Relaxed structures: Pbcm TlF(100) on F-43m ZnTe(110)

5 cells of TlF(100) on 5 of ZnTe(110), with [01-1] along [1-1-2]; the film is strained by +1.3% and −4.3% in the plane and +1.6% along its normal. The learned potential PET-MAD placed the film on the substrate, for up to three pairs of terminations. DFT then relaxed up to 6 Å on each side of the interface, with the rest of the substrate held and the rest of the film rigid, and the same atoms of each slab alone.

The interface (60 F, 45 Te, 60 Tl and 45 Zn atoms), relaxed in r2SCAN+rVV10:
210
Lattice="4.303 6.0853 0 -12.909 12.1707 0 0 0 50.4" pbc="T T F"
Te -2.155 4.4 6.98
Te 2.148 4.4 6.98
Te -10.761 10.485 6.98
Te -6.458 10.485 6.98
Te -2.155 10.485 6.98
Zn -4.308 5.62 7.708
Zn -0.005 5.62 7.708
Zn -8.611 11.705 7.708
Zn -4.308 11.705 7.708
Zn -8.611 17.79 7.708
Zn -2.153 3.059 9.241
Zn 2.15 3.059 9.241
Zn -6.456 9.144 9.241
Zn -2.153 9.144 9.241
Zn -6.456 15.23 9.241
Te -0.003 1.528 9.346
Te -4.306 7.614 9.346
Te -0.003 7.614 9.346
Te -8.609 13.699 9.346
Te -4.306 13.699 9.346
Te -2.151 4.547 11.449
Te 2.152 4.547 11.449
Te -10.757 10.633 11.449
Te -6.454 10.633 11.449
Te -2.151 10.633 11.449
Zn -4.302 6.075 11.493
Zn 0.001 6.075 11.493
Zn -8.605 12.16 11.493
Zn -4.302 12.16 11.493
Zn -8.605 18.245 11.493
Te 0 1.521 13.616
Zn -2.152 3.043 13.616
Zn 2.151 3.043 13.616
Te -4.303 7.607 13.616
Te 0 7.607 13.616
Zn -6.455 9.128 13.616
Zn -2.151 9.128 13.616
Te -8.606 13.692 13.616
Te -4.303 13.692 13.616
Zn -6.455 15.213 13.616
Zn 0 0 15.767
Te -2.152 4.564 15.767
Te 2.151 4.564 15.767
Zn -4.303 6.085 15.767
Zn 0 6.085 15.767
Te -10.758 10.649 15.767
Te -6.455 10.649 15.767
Te -2.152 10.649 15.767
Zn -8.606 12.171 15.767
Zn -4.303 12.171 15.767
Te 0 1.521 17.919
Zn -2.152 3.043 17.919
Zn 2.151 3.043 17.919
Te -4.303 7.607 17.919
Te 0 7.607 17.919
Zn -6.455 9.128 17.919
Zn -2.151 9.128 17.919
Te -8.606 13.692 17.919
Te -4.303 13.692 17.919
Zn -6.455 15.213 17.919
Zn -4.303 6.081 20.049
Zn 0.002 6.072 20.047
Zn -8.607 18.239 20.045
Te 2.15 4.538 20.099
Te -2.154 4.551 20.073
Te -10.756 10.632 20.088
Te -6.459 10.635 20.09
Te -2.151 10.637 20.089
Zn -8.607 12.169 20.058
Zn -4.305 12.164 20.053
Te 0 1.527 22.187
Te -4.293 7.642 22.181
Te -0.004 7.616 22.19
Te -8.602 13.705 22.212
Te -4.307 13.709 22.199
Zn -2.149 3.058 22.26
Zn 2.15 3.067 22.325
Zn -6.454 9.157 22.301
Zn -2.138 9.176 22.313
Zn -6.454 15.251 22.305
Zn -0.009 5.638 23.842
Zn -4.301 5.664 23.821
Zn -8.597 11.736 23.882
Zn -4.314 11.738 23.862
Zn -8.635 17.823 23.86
Te -2.169 4.398 24.498
Te 2.132 4.412 24.579
Te -10.772 10.524 24.55
Te -6.454 10.478 24.564
Te -2.143 10.537 24.555
Tl 1.713 6.83 27.841
Tl -6.594 7.375 27.813
Tl -10.37 14.061 27.824
Tl -0.534 3.741 27.89
Tl -3.489 5.568 27.894
Tl -1.444 8.557 27.871
Tl -9.455 9.204 27.879
Tl -4.323 10.428 27.887
Tl -7.485 12.257 27.862
Tl -8.35 17.093 27.887
F 1.814 4.294 28.648
F -6.68 9.887 28.65
F 0.23 1.37 28.679
F -0.594 6.229 28.685
F -4.305 7.922 28.688
F 0.892 9.162 28.666
F -1.514 11.086 28.653
F -10.286 11.551 28.651
F -5.16 12.757 28.665
F -7.521 14.769 28.656
F 1.976 6.863 30.248
F -6.892 7.299 30.219
F -10.094 14.159 30.236
F -0.826 3.667 30.309
F -3.194 5.632 30.294
F -1.714 8.526 30.291
F -9.259 9.28 30.311
F -4.078 10.486 30.308
F -7.718 12.163 30.266
F -8.552 17.047 30.309
Tl -0.013 1.314 31.089
Tl -3.159 3.115 31.08
Tl 2.015 4.337 31.06
Tl -0.868 6.183 31.093
Tl -4.031 7.979 31.096
Tl -6.915 9.807 31.063
Tl -1.75 11.051 31.066
Tl -10.054 11.64 31.067
Tl -4.894 12.841 31.078
Tl -7.771 14.682 31.072
Tl -0.587 3.718 34.005
Tl -3.46 5.569 34.004
Tl 1.704 6.786 34.004
Tl -6.611 7.37 34.005
Tl -1.447 8.587 34.005
Tl -9.484 9.22 34.004
Tl -4.32 10.437 34.004
Tl -7.471 12.238 34.005
Tl -10.345 14.088 34.004
Tl -8.332 17.106 34.005
F 0.237 1.372 34.794
F 1.741 4.265 34.794
F -0.623 6.24 34.794
F -4.283 7.916 34.794
F 0.88 9.133 34.794
F -6.647 9.891 34.794
F -1.484 11.108 34.794
F -10.307 11.567 34.794
F -5.144 12.784 34.794
F -7.508 14.76 34.794
F -0.84 3.66 36.438
F -3.205 5.629 36.436
F 1.959 6.846 36.436
F -6.864 7.311 36.438
F -1.7 8.529 36.438
F -9.229 9.28 36.436
F -4.065 10.497 36.436
F -7.725 12.18 36.438
F -10.089 14.148 36.436
F -8.585 17.048 36.438
Tl -0.018 1.312 37.225
Tl -3.166 3.11 37.225
Tl 1.997 4.327 37.225
Tl -0.878 6.181 37.225
Tl -4.027 7.978 37.225
Tl -6.902 9.832 37.225
Tl -1.739 11.049 37.225
Tl -10.051 11.629 37.225
Tl -4.887 12.846 37.225
Tl -7.763 14.7 37.225
Tl -0.585 3.729 40.177
Tl -3.469 5.57 40.179
Tl 1.695 6.787 40.179
Tl -6.61 7.38 40.177
Tl -1.446 8.597 40.177
Tl -9.493 9.221 40.179
Tl -4.329 10.438 40.179
Tl -7.47 12.248 40.177
Tl -10.353 14.089 40.179
Tl -8.331 17.116 40.177
F 0.22 1.381 40.971
F 1.751 4.275 40.973
F -0.641 6.249 40.971
F -4.273 7.927 40.973
F 0.89 9.144 40.973
F -6.665 9.9 40.971
F -1.501 11.117 40.971
F -10.298 11.578 40.973
F -5.134 12.795 40.973
F -7.526 14.768 40.971
F -0.82 3.673 42.601
F -3.226 5.631 42.605
F 1.938 6.849 42.605
F -6.844 7.324 42.601
F -1.681 8.541 42.601
F -9.25 9.283 42.605
F -4.086 10.5 42.605
F -7.705 12.193 42.601
F -10.111 14.151 42.605
F -8.565 17.061 42.601
Tl -0.03 1.317 43.406
Tl -3.156 3.123 43.404
Tl 2.008 4.34 43.404
Tl -0.891 6.185 43.406
Tl -4.016 7.991 43.404
Tl -6.915 9.836 43.406
Tl -1.751 11.053 43.406
Tl -10.04 11.642 43.404
Tl -4.877 12.859 43.404
Tl -7.776 14.704 43.406

The strained slab of Pbcm TlF(100) alone (60 F and 60 Tl atoms), relaxed in r2SCAN+rVV10:
120
Lattice="4.303 6.0853 0 -12.909 12.1707 0 0 0 28.8" pbc="T T F"
Tl -0.575 3.722 6.622
Tl -3.476 5.567 6.622
Tl 1.688 6.784 6.622
Tl -6.598 7.373 6.622
Tl -1.435 8.591 6.624
Tl -9.5 9.217 6.621
Tl -4.336 10.435 6.623
Tl -7.459 12.241 6.624
Tl -10.361 14.086 6.625
Tl -8.319 17.11 6.623
F 0.212 1.364 7.43
F 1.762 4.273 7.43
F -0.649 6.232 7.43
F -4.261 7.925 7.429
F 0.902 9.143 7.429
F -6.674 9.883 7.428
F -1.509 11.101 7.429
F -10.286 11.576 7.429
F -5.123 12.793 7.431
F -7.532 14.75 7.43
F -0.83 3.657 9.03
F -3.217 5.63 9.03
F 1.946 6.847 9.03
F -6.854 7.306 9.031
F -1.692 8.524 9.033
F -9.242 9.28 9.029
F -4.078 10.498 9.031
F -7.715 12.176 9.03
F -10.101 14.149 9.031
F -8.576 17.044 9.03
Tl -0.027 1.303 9.841
Tl -3.16 3.115 9.841
Tl 2.004 4.332 9.841
Tl -0.888 6.17 9.842
Tl -4.021 7.982 9.841
Tl -6.912 9.821 9.841
Tl -1.748 11.038 9.841
Tl -10.044 11.633 9.84
Tl -4.881 12.851 9.842
Tl -7.772 14.69 9.842
Tl -0.586 3.711 12.791
Tl -3.459 5.561 12.79
Tl 1.705 6.778 12.79
Tl -6.61 7.362 12.791
Tl -1.446 8.579 12.791
Tl -9.483 9.212 12.79
Tl -4.319 10.429 12.79
Tl -7.471 12.23 12.791
Tl -10.344 14.081 12.79
Tl -8.331 17.098 12.791
F 0.238 1.364 13.58
F 1.742 4.257 13.58
F -0.622 6.232 13.58
F -4.282 7.908 13.58
F 0.881 9.125 13.58
F -6.647 9.884 13.58
F -1.483 11.101 13.58
F -10.306 11.56 13.58
F -5.143 12.777 13.58
F -7.507 14.752 13.58
F -0.839 3.652 15.224
F -3.204 5.621 15.222
F 1.96 6.838 15.222
F -6.863 7.304 15.224
F -1.7 8.521 15.224
F -9.228 9.272 15.222
F -4.064 10.489 15.222
F -7.724 12.172 15.224
F -10.088 14.14 15.222
F -8.584 17.04 15.224
Tl -0.017 1.305 16.011
Tl -3.165 3.102 16.011
Tl 1.998 4.319 16.011
Tl -0.877 6.173 16.011
Tl -4.026 7.97 16.011
Tl -6.901 9.824 16.011
Tl -1.738 11.041 16.011
Tl -10.05 11.621 16.011
Tl -4.887 12.838 16.011
Tl -7.762 14.692 16.011
Tl -0.584 3.721 18.963
Tl -3.468 5.562 18.965
Tl 1.696 6.779 18.965
Tl -6.609 7.372 18.963
Tl -1.445 8.589 18.963
Tl -9.492 9.213 18.965
Tl -4.328 10.43 18.965
Tl -7.469 12.24 18.963
Tl -10.353 14.081 18.965
Tl -8.33 17.109 18.963
F 0.221 1.373 19.757
F 1.752 4.268 19.759
F -0.64 6.241 19.757
F -4.272 7.919 19.759
F 0.891 9.136 19.759
F -6.664 9.892 19.757
F -1.5 11.109 19.757
F -10.297 11.57 19.759
F -5.133 12.787 19.759
F -7.525 14.761 19.757
F -0.819 3.665 21.387
F -3.225 5.624 21.391
F 1.939 6.841 21.391
F -6.843 7.317 21.387
F -1.68 8.534 21.387
F -9.249 9.275 21.391
F -4.085 10.492 21.391
F -7.704 12.185 21.387
F -10.11 14.143 21.391
F -8.565 17.053 21.387
Tl -0.029 1.309 22.192
Tl -3.155 3.115 22.19
Tl 2.009 4.332 22.19
Tl -0.89 6.177 22.192
Tl -4.015 7.983 22.19
Tl -6.914 9.829 22.192
Tl -1.75 11.046 22.192
Tl -10.039 11.634 22.19
Tl -4.876 12.851 22.19
Tl -7.775 14.697 22.192
